Relaxed surfaces of GaKO2 (I-42d)

Miller indices refer to the conventional cell with roughly a = 5.5 Å, c = 8.1 Å. A slab's termination, or an adsorbate's site, needn't be the most stable one. Unless it was free, the lattice is the bulk crystal's, which may come from another functional.

A (102) slab (14 Ga, 14 K and 28 O atoms), relaxed in r2SCAN+rVV10:
56
Lattice="5.6831 0 0 0 13.6308 0 0 0 25.6916" pbc="T T F"
K 2.689 2.293 7.834
O 1.376 4.514 7.922
K 2.812 12.704 8.217
O 0.773 0.699 8.256
Ga 2.477 5.606 8.647
O 1.541 10.413 8.589
O 2.173 7.385 8.658
Ga 2.69 9.08 8.693
O 4.366 9.143 9.25
K 0.019 3.168 9.603
Ga 5.657 0.029 9.701
Ga 0.04 10.323 9.722
O 3.734 5.055 9.823
K 5.581 6.887 9.84
O 4.932 11.932 9.887
O 4.078 1.038 10
O 1.244 0.02 11.088
O 0.846 9.458 11.163
Ga 2.766 1.035 11.287
Ga 2.966 4.409 11.398
K 2.796 11.466 11.408
O 2.155 2.783 11.461
K 2.962 7.894 11.498
O 1.595 5.618 11.743
O 4.364 4.4 12.606
O 3.538 0.373 12.846
K 5.617 2.002 12.768
O 5.116 7.188 12.846
Ga 0.15 8.899 12.798
Ga 0.15 5.477 12.894
K 5.617 12.374 12.924
O 4.364 9.976 13.086
O 1.595 8.758 13.949
K 2.962 6.482 14.193
O 2.155 11.593 14.23
K 2.796 2.91 14.284
Ga 2.966 9.967 14.294
Ga 2.766 13.341 14.404
O 0.846 4.918 14.528
O 1.244 0.725 14.604
O 4.078 13.338 15.692
O 4.932 2.444 15.804
K 5.581 7.489 15.852
O 3.734 9.321 15.869
Ga 5.657 0.717 15.991
Ga 0.04 4.053 15.969
K 0.019 11.208 16.089
O 4.366 5.233 16.442
Ga 2.69 5.296 16.998
O 2.173 6.991 17.034
Ga 2.477 8.771 17.044
O 1.541 3.963 17.102
O 0.773 0.047 17.436
K 2.812 1.672 17.474
O 1.376 9.862 17.77
K 2.689 12.083 17.857
